Relaxed structures from a DFT study of OH adsorbed on hydroxylated monoclinic HfO2(-111), with 2.3 terminal OH and 2.3 bridging OH per nm²

They can include metastable forms and reference structures, such as a clean host or a free molecule. Learned potentials proposed many of the starting structures, and made any amorphous part.

A slab (H13Hf36O79, net moment 1 μB), relaxed in r2SCAN+rVV10 with the first 45 atoms held:
128
Lattice="11.8704 0 0 -4.9449 11.0328 0 0 0 28" pbc="T T F"
H 5.751 0.775 5.004
H 0.148 4.439 5
H 6.411 8.122 5.001
O 6.536 0.742 5.556
O 0.933 4.409 5.553
O 7.196 8.091 5.554
H 7.313 2.317 5.789
H 1.708 5.995 5.787
H -3.897 9.674 5.787
O 7.827 3.063 6.194
O 2.221 6.74 6.193
O -3.384 10.418 6.194
O 10.59 0.437 6.717
O 4.985 4.115 6.717
O -0.62 7.793 6.717
O 4.18 0.523 6.891
O -1.425 4.201 6.891
O 4.84 7.878 6.891
O 1.743 1.992 7.309
Hf 9.5 2.307 7.263
O 8.008 5.67 7.308
Hf 3.895 5.984 7.263
O 2.403 9.348 7.307
Hf -1.71 9.662 7.263
Hf 6.26 0.164 7.485
O 8.253 0.694 7.528
Hf 3.756 2.563 7.468
Hf 0.655 3.841 7.484
O 2.648 4.372 7.528
Hf -1.849 6.241 7.467
Hf 6.92 7.519 7.484
O -2.957 8.05 7.527
Hf 4.416 9.918 7.467
Hf 0.508 0.409 7.787
Hf 6.774 4.087 7.787
Hf 1.168 7.764 7.787
O 5.817 2.115 8.188
O 0.213 5.793 8.187
O 6.478 9.47 8.187
O -0.555 2.245 8.378
O 5.71 5.923 8.378
O 0.104 9.6 8.378
O 8.502 3.201 8.729
O 2.897 6.879 8.728
O -2.708 10.556 8.728
O 3.695 2.758 9.432
O -1.902 6.447 9.439
O 4.357 10.113 9.429
O 6.612 0.147 9.777
O 1.01 3.835 9.794
O 7.271 7.496 9.802
O 0.201 0.297 9.933
O 6.467 3.985 9.944
O 0.867 7.65 9.942
Hf 5.498 1.969 10.284
Hf -0.119 5.659 10.291
Hf 6.156 9.331 10.292
Hf -0.271 2.278 10.543
Hf 0.393 9.629 10.544
O 4.226 0.403 10.613
O -1.381 4.095 10.606
Hf 5.986 5.956 10.609
O 4.887 7.766 10.62
O 9.63 1.692 10.678
O 4.006 5.354 10.689
O -1.581 9.021 10.683
Hf 8.505 3.508 10.753
Hf 2.924 7.188 10.75
Hf -2.698 10.835 10.75
Hf 8.364 0.13 10.965
Hf 2.758 3.779 10.979
Hf -2.857 7.467 10.999
O 1.762 1.775 11.344
O 2.434 9.159 11.344
O 8.027 5.482 11.369
O 7.235 1.965 11.483
O 1.633 5.639 11.526
O -3.979 9.302 11.504
O 4.542 2.971 11.833
O 5.217 10.369 11.827
O -1.05 6.644 11.873
O -0.268 2.579 12.579
O 5.937 6.165 12.649
O 0.38 9.871 12.575
O 8.809 3.522 12.919
O 3.229 7.251 12.948
O -2.401 10.856 12.916
O 8.035 0.025 13.039
O 2.406 3.629 13.065
O -3.177 7.348 13.092
Hf 1.484 1.67 13.488
Hf 7.692 5.362 13.521
Hf 2.145 9.064 13.503
O 5.608 1.347 13.719
Hf 2.006 5.645 13.697
Hf 7.598 1.93 13.802
Hf 4.5 3.121 13.787
Hf -1.11 6.893 13.831
O 6.244 8.784 13.807
Hf -3.63 9.278 13.827
Hf 5.165 10.623 13.784
O 0.053 5.088 13.914
O 0.252 0.113 13.977
Hf -1.261 3.478 14.046
O 6.501 3.735 14.017
O 0.922 7.454 14.001
Hf -0.599 10.786 14.043
O 4.109 5.165 14.209
Hf 4.97 7.243 14.253
O 9.674 1.604 14.426
O -1.534 8.906 14.424
O 3.911 9.182 14.549
O 3.265 1.616 14.569
O -2.33 5.334 14.554
O 0.431 2.667 15.111
O 6.769 6.398 15.096
O 1.084 10.059 15.104
H 1.601 10.816 15.496
H 0.998 3.293 15.587
O 2.396 4.961 15.633
H 7.266 7.099 15.575
O 7.31 1.304 15.717
O -3.868 8.765 15.771
O 4.011 6.985 16.037
H 2.978 5.634 16.089
H 8.088 1.27 16.279
H -3.072 8.75 16.309
H 3.743 7.798 16.475

A slab (H13Hf36O79, net moment 1 μB), relaxed in r2SCAN+rVV10 with the first 45 atoms held:
128
Lattice="11.8704 0 0 -4.9449 11.0328 0 0 0 28" pbc="T T F"
H 5.751 0.775 5.004
H 0.148 4.439 5
H 6.411 8.122 5.001
O 6.536 0.742 5.556
O 0.933 4.409 5.553
O 7.196 8.091 5.554
H 7.313 2.317 5.789
H 1.708 5.995 5.787
H -3.897 9.674 5.787
O 7.827 3.063 6.194
O 2.221 6.74 6.193
O -3.384 10.418 6.194
O 10.59 0.437 6.717
O 4.985 4.115 6.717
O -0.62 7.793 6.717
O 4.18 0.523 6.891
O -1.425 4.201 6.891
O 4.84 7.878 6.891
O 1.743 1.992 7.309
Hf 9.5 2.307 7.263
O 8.008 5.67 7.308
Hf 3.895 5.984 7.263
O 2.403 9.348 7.307
Hf -1.71 9.662 7.263
Hf 6.26 0.164 7.485
O 8.253 0.694 7.528
Hf 3.756 2.563 7.468
Hf 0.655 3.841 7.484
O 2.648 4.372 7.528
Hf -1.849 6.241 7.467
Hf 6.92 7.519 7.484
O -2.957 8.05 7.527
Hf 4.416 9.918 7.467
Hf 0.508 0.409 7.787
Hf 6.774 4.087 7.787
Hf 1.168 7.764 7.787
O 5.817 2.115 8.188
O 0.213 5.793 8.187
O 6.478 9.47 8.187
O -0.555 2.245 8.378
O 5.71 5.923 8.378
O 0.104 9.6 8.378
O 8.502 3.201 8.729
O 2.897 6.879 8.728
O -2.708 10.556 8.728
O 3.697 2.769 9.437
O -1.893 6.449 9.446
O 4.363 10.138 9.424
O 6.606 0.166 9.774
O 1.019 3.85 9.809
O 7.283 7.492 9.793
O 0.196 0.297 9.932
O 6.466 3.987 9.944
O 0.863 7.643 9.95
Hf 5.482 1.98 10.297
Hf -0.102 5.657 10.305
Hf 6.153 9.333 10.287
Hf -0.268 2.287 10.539
Hf 0.391 9.637 10.534
O 4.216 0.4 10.598
O -1.384 4.098 10.583
Hf 5.984 5.963 10.573
O 4.882 7.773 10.569
O 9.635 1.7 10.697
O 4.012 5.362 10.687
Hf 2.912 7.19 10.749
O -1.577 9.005 10.698
Hf -2.702 10.828 10.748
Hf 8.507 3.511 10.758
Hf 8.358 0.142 10.958
Hf 2.767 3.793 11.009
Hf -2.855 7.453 11.003
O 1.75 1.764 11.338
O 2.427 9.187 11.308
O 8.013 5.477 11.385
O 7.231 1.973 11.495
O -3.984 9.289 11.5
O 1.641 5.648 11.595
O 5.204 10.363 11.825
O 4.524 2.948 11.869
O -1.056 6.591 11.904
O -0.255 2.65 12.573
O 5.975 6.274 12.614
O 0.392 9.904 12.562
O 8.813 3.541 12.93
O 3.253 7.312 12.856
O -2.397 10.826 12.895
O 8.041 0.035 13.044
O 2.388 3.622 13.055
O -3.179 7.345 13.104
Hf 1.491 1.663 13.472
Hf 7.697 5.371 13.534
Hf 2.155 9.085 13.462
O 5.606 1.364 13.77
Hf 7.594 1.952 13.807
Hf 2.1 5.67 13.809
Hf -1.074 6.897 13.85
O 6.24 8.796 13.78
Hf -3.628 9.275 13.801
Hf 5.163 10.636 13.779
O 0.246 0.113 13.939
Hf 4.46 3.115 13.857
O 4.283 5.217 13.882
O 0.935 7.48 13.922
O 6.506 3.753 14.044
Hf -0.599 10.78 14.046
Hf -1.234 3.486 14.066
O 0.141 5.118 14.153
Hf 4.944 7.274 14.154
O 9.691 1.626 14.422
O -1.527 8.896 14.436
O -2.324 5.339 14.549
O 3.242 1.534 14.559
O 3.923 9.177 14.567
O 0.43 2.608 15.116
O 6.656 6.417 15.129
O 1.099 10.045 15.099
O 2.957 4.226 15.355
H 1.045 3.22 15.548
O 3.234 6.765 15.461
H 7.181 7.144 15.547
H 1.616 10.801 15.488
O 7.344 1.302 15.723
O -3.897 8.747 15.746
H 2.849 7.538 15.887
H 3.314 4.816 16.036
H 8.143 1.257 16.255
H -3.1 8.713 16.282

A slab (H13Hf36O79, net moment 1 μB), relaxed in r2SCAN+rVV10 with the first 45 atoms held:
128
Lattice="11.8704 0 0 -4.9449 11.0328 0 0 0 28" pbc="T T F"
H 5.751 0.775 5.004
H 0.148 4.439 5
H 6.411 8.122 5.001
O 6.536 0.742 5.556
O 0.933 4.409 5.553
O 7.196 8.091 5.554
H 7.313 2.317 5.789
H 1.708 5.995 5.787
H -3.897 9.674 5.787
O 7.827 3.063 6.194
O 2.221 6.74 6.193
O -3.384 10.418 6.194
O 10.59 0.437 6.717
O 4.985 4.115 6.717
O -0.62 7.793 6.717
O 4.18 0.523 6.891
O -1.425 4.201 6.891
O 4.84 7.878 6.891
O 1.743 1.992 7.309
Hf 9.5 2.307 7.263
O 8.008 5.67 7.308
Hf 3.895 5.984 7.263
O 2.403 9.348 7.307
Hf -1.71 9.662 7.263
Hf 6.26 0.164 7.485
O 8.253 0.694 7.528
Hf 3.756 2.563 7.468
Hf 0.655 3.841 7.484
O 2.648 4.372 7.528
Hf -1.849 6.241 7.467
Hf 6.92 7.519 7.484
O -2.957 8.05 7.527
Hf 4.416 9.918 7.467
Hf 0.508 0.409 7.787
Hf 6.774 4.087 7.787
Hf 1.168 7.764 7.787
O 5.817 2.115 8.188
O 0.213 5.793 8.187
O 6.478 9.47 8.187
O -0.555 2.245 8.378
O 5.71 5.923 8.378
O 0.104 9.6 8.378
O 8.502 3.201 8.729
O 2.897 6.879 8.728
O -2.708 10.556 8.728
O 3.703 2.783 9.425
O -1.908 6.447 9.436
O 4.372 10.127 9.446
O 6.623 0.136 9.793
O 1 3.844 9.775
O 7.285 7.527 9.809
O 6.461 3.975 9.932
O 0.861 7.665 9.944
O 0.203 0.287 9.95
Hf 5.492 1.978 10.288
Hf -0.123 5.657 10.297
Hf 6.164 9.335 10.305
Hf -0.27 2.282 10.534
Hf 5.998 5.965 10.54
O 4.222 0.417 10.568
O -1.389 4.078 10.598
O 4.881 7.775 10.582
Hf 0.379 9.641 10.573
O 9.633 1.65 10.698
Hf 8.508 3.473 10.749
O 4.029 5.378 10.697
O -1.593 9.039 10.687
Hf -2.693 10.867 10.749
Hf 2.902 7.189 10.758
Hf 8.356 0.098 11.003
Hf 2.752 3.82 10.959
Hf -2.838 7.471 11.01
O 1.767 1.832 11.308
O 8.015 5.442 11.338
O 2.407 9.155 11.384
O 7.226 1.933 11.5
O 1.626 5.651 11.495
O -3.964 9.325 11.595
O 4.544 3.008 11.825
O -1.081 6.625 11.869
O 5.209 10.268 11.904
O -0.268 2.549 12.562
O 6.011 6.328 12.573
O 0.37 9.952 12.613
O 8.814 3.471 12.896
O 3.208 7.219 12.93
O -2.352 10.99 12.856
O 2.436 3.713 13.044
O -3.217 7.299 13.056
O 3.087 11.022 13.104
Hf 1.494 1.73 13.462
Hf 7.756 5.341 13.473
Hf 2.091 9.048 13.534
O 5.579 1.441 13.78
Hf 7.582 1.92 13.801
Hf 4.503 3.281 13.779
O 0.001 5.041 13.771
Hf 1.988 5.629 13.808
Hf -3.505 9.347 13.809
O 0.275 0.124 13.921
O 6.511 3.79 13.939
Hf -1.145 6.793 13.857
O -1.322 8.895 13.879
Hf 5.191 10.575 13.85
Hf -1.259 3.425 14.046
O 0.901 7.431 14.044
Hf 5.031 7.163 14.066
O 6.407 8.795 14.155
Hf -0.661 10.952 14.154
O 9.683 1.54 14.436
O 4.086 5.303 14.422
O 3.941 9.017 14.549
O 3.262 1.822 14.567
O 9.507 5.211 14.559
O 0.438 2.689 15.099
O 6.694 6.284 15.117
O 1.05 10.094 15.129
O -2.641 7.902 15.355
H 0.955 3.445 15.489
O -2.373 10.442 15.46
H 1.576 10.82 15.547
H 7.307 6.895 15.553
O 7.313 1.392 15.746
O 1.739 4.981 15.724
H 2.188 0.182 15.887
H -2.284 8.493 16.035
H 8.11 1.359 16.282
H 2.538 4.937 16.257

A slab (H13Hf36O79, net moment 1 μB), relaxed in r2SCAN+rVV10 with the first 45 atoms held:
128
Lattice="11.8704 0 0 -4.9449 11.0328 0 0 0 28" pbc="T T F"
H 5.751 0.775 5.004
H 0.148 4.439 5
H 6.411 8.122 5.001
O 6.536 0.742 5.556
O 0.933 4.409 5.553
O 7.196 8.091 5.554
H 7.313 2.317 5.789
H 1.708 5.995 5.787
H -3.897 9.674 5.787
O 7.827 3.063 6.194
O 2.221 6.74 6.193
O -3.384 10.418 6.194
O 10.59 0.437 6.717
O 4.985 4.115 6.717
O -0.62 7.793 6.717
O 4.18 0.523 6.891
O -1.425 4.201 6.891
O 4.84 7.878 6.891
O 1.743 1.992 7.309
Hf 9.5 2.307 7.263
O 8.008 5.67 7.308
Hf 3.895 5.984 7.263
O 2.403 9.348 7.307
Hf -1.71 9.662 7.263
Hf 6.26 0.164 7.485
O 8.253 0.694 7.528
Hf 3.756 2.563 7.468
Hf 0.655 3.841 7.484
O 2.648 4.372 7.528
Hf -1.849 6.241 7.467
Hf 6.92 7.519 7.484
O -2.957 8.05 7.527
Hf 4.416 9.918 7.467
Hf 0.508 0.409 7.787
Hf 6.774 4.087 7.787
Hf 1.168 7.764 7.787
O 5.817 2.115 8.188
O 0.213 5.793 8.187
O 6.478 9.47 8.187
O -0.555 2.245 8.378
O 5.71 5.923 8.378
O 0.104 9.6 8.378
O 8.502 3.201 8.729
O 2.897 6.879 8.728
O -2.708 10.556 8.728
O 3.703 2.783 9.425
O -1.908 6.447 9.436
O 4.372 10.127 9.446
O 6.623 0.136 9.793
O 1 3.844 9.775
O 7.285 7.527 9.809
O 6.461 3.975 9.932
O 0.861 7.665 9.944
O 0.203 0.287 9.95
Hf 5.492 1.978 10.288
Hf -0.123 5.657 10.297
Hf 6.164 9.335 10.305
Hf -0.27 2.282 10.534
Hf 5.998 5.965 10.54
O 4.222 0.417 10.569
O -1.389 4.078 10.598
O 4.881 7.775 10.582
Hf 0.379 9.641 10.574
O 9.633 1.649 10.698
Hf 8.508 3.473 10.749
O 4.029 5.378 10.697
O -1.593 9.039 10.687
Hf -2.693 10.867 10.749
Hf 2.902 7.189 10.758
Hf 8.356 0.098 11.003
Hf 2.752 3.82 10.959
Hf -2.838 7.471 11.01
O 1.767 1.832 11.309
O 8.015 5.442 11.338
O 2.407 9.155 11.385
O 7.226 1.933 11.501
O 1.626 5.651 11.496
O -3.964 9.325 11.595
O 4.544 3.008 11.825
O -1.081 6.625 11.869
O 5.209 10.268 11.905
O -0.269 2.549 12.563
O 6.01 6.327 12.573
O 0.369 9.951 12.614
O 8.813 3.471 12.896
O 3.208 7.219 12.93
O -2.351 10.99 12.856
O 2.436 3.713 13.044
O -3.217 7.299 13.055
O 3.087 11.022 13.104
Hf 1.494 1.73 13.463
Hf 7.756 5.34 13.473
Hf 2.092 9.048 13.535
O 5.579 1.441 13.78
Hf 7.582 1.92 13.802
Hf 4.503 3.281 13.779
O 0 5.042 13.772
Hf 1.988 5.629 13.808
Hf -3.505 9.347 13.809
O 0.275 0.124 13.921
O 6.511 3.79 13.939
Hf -1.146 6.793 13.857
O -1.322 8.895 13.881
Hf 5.191 10.575 13.851
Hf -1.259 3.425 14.047
O 0.901 7.43 14.044
Hf 5.031 7.164 14.067
O 6.407 8.795 14.154
Hf -0.661 10.952 14.155
O 9.683 1.541 14.437
O 4.086 5.304 14.423
O 3.941 9.017 14.55
O 3.262 1.822 14.568
O 9.506 5.211 14.56
O 0.439 2.69 15.099
O 6.696 6.285 15.116
O 1.05 10.094 15.13
O -2.646 7.902 15.355
H 0.957 3.446 15.488
H 7.312 6.899 15.543
O -2.373 10.441 15.461
H 1.576 10.821 15.547
O 7.313 1.391 15.747
O 1.741 4.977 15.723
H 2.185 0.18 15.889
H -2.29 8.493 16.035
H 8.11 1.357 16.282
H 2.542 4.93 16.253
